Relaxed point defects in SrBi2 (Cmcm)

Each is one defect in a periodic cell, named by the atoms that it adds and removes. Nearby atoms may have rearranged, and its site needn't be the most stable one. Unless it was free, the lattice is the bulk crystal's, which may come from another functional.

One Sr vacancy (Bi32Sr15), relaxed in r2SCAN+rVV10:
47
Lattice="9.8113 0 0 -4.9056 0 -9.1175 -19.6226 17.8576 0" pbc="T T T"
Sr -0.272 1.778 -7.978
Bi -2.849 4.133 -7.978
Bi -7.564 4.154 -7.978
Bi -9.752 7.793 -7.978
Bi -4.84 7.787 -7.978
Sr -12.213 10.732 -7.978
Sr -7.31 10.727 -7.978
Bi -14.64 13.213 -7.978
Bi -9.726 13.207 -7.978
Bi -22.322 16.799 -7.978
Bi -17.438 16.783 -7.978
Bi -2.882 1.126 -5.803
Bi 2.31 1.101 -5.791
Bi 0.108 4.61 -5.759
Bi -4.846 4.586 -5.68
Sr -2.392 7.049 -5.7
Sr -7.299 7.074 -5.704
Bi -9.762 9.949 -5.7
Bi -4.851 9.952 -5.703
Bi -17.454 13.549 -5.7
Bi -12.562 13.55 -5.699
Sr -19.876 16.051 -5.68
Sr -14.972 16.089 -5.716
Sr -0.277 1.809 -3.498
Bi -2.754 4.293 -3.398
Bi 2.152 4.293 -3.441
Bi -9.75 7.804 -3.406
Bi -4.844 7.804 -3.432
Sr -12.215 10.736 -3.419
Sr -7.309 10.736 -3.42
Bi -14.638 13.226 -3.414
Bi -9.732 13.226 -3.424
Bi -17.427 16.92 -3.416
Bi -12.521 16.92 -3.422
Sr 4.629 1.809 -3.341
Bi 0.06 4.586 -1.159
Sr -14.97 16.051 -1.158
Bi -4.798 4.61 -1.079
Sr -7.298 7.049 -1.139
Sr -2.393 7.074 -1.134
Bi -4.857 9.949 -1.139
Bi -9.757 9.952 -1.136
Bi -12.549 13.549 -1.138
Bi -7.656 13.55 -1.14
Sr -10.066 16.089 -1.122
Bi 2.023 1.126 -1.036
Bi 7.216 1.101 -1.048

One Bi vacancy (Bi31Sr16), relaxed in r2SCAN+rVV10:
47
Lattice="9.8113 0 0 -4.9056 0 -9.1175 -19.6226 17.8576 0" pbc="T T T"
Sr -4.868 1.802 -7.977
Sr 0.047 1.843 -7.977
Bi -7.24 4.321 -7.977
Bi -2.406 4.3 -7.977
Bi -10.041 7.887 -7.977
Sr -12.571 10.76 -7.977
Sr -7.552 10.76 -7.977
Bi -10.113 13.24 -7.977
Bi -15.011 13.259 -7.977
Bi -22.019 16.775 -7.977
Bi -17.119 16.773 -7.977
Bi -5.147 9.624 -5.801
Bi -2.406 1.062 -5.698
Bi 2.492 1.056 -5.694
Bi -5.142 4.566 -5.687
Bi -0.281 4.633 -5.712
Sr -7.515 7.095 -5.704
Sr -2.757 7.105 -5.698
Bi -10.06 10.05 -5.74
Bi -17.077 13.578 -5.683
Bi -12.193 13.589 -5.699
Sr -19.57 16.045 -5.695
Sr -14.669 16.049 -5.698
Bi -10.045 7.855 -3.51
Sr 0.045 1.819 -3.415
Sr 4.95 1.819 -3.422
Bi -2.366 4.29 -3.417
Bi 2.54 4.29 -3.42
Sr -12.5 10.71 -3.413
Sr -7.595 10.71 -3.425
Bi -15.008 13.235 -3.394
Bi -10.102 13.235 -3.444
Bi -17.115 16.771 -3.416
Bi -12.209 16.771 -3.421
Bi -5.14 7.855 -3.327
Bi -0.236 4.566 -1.15
Bi -12.171 13.578 -1.154
Bi 2.5 1.062 -1.139
Bi 7.397 1.056 -1.143
Bi -5.187 4.633 -1.125
Sr -7.663 7.105 -1.139
Sr -2.609 7.095 -1.133
Bi -5.155 10.05 -1.097
Bi -7.288 13.589 -1.138
Sr -14.665 16.045 -1.143
Sr -9.764 16.049 -1.139
Bi -10.052 9.624 -1.036
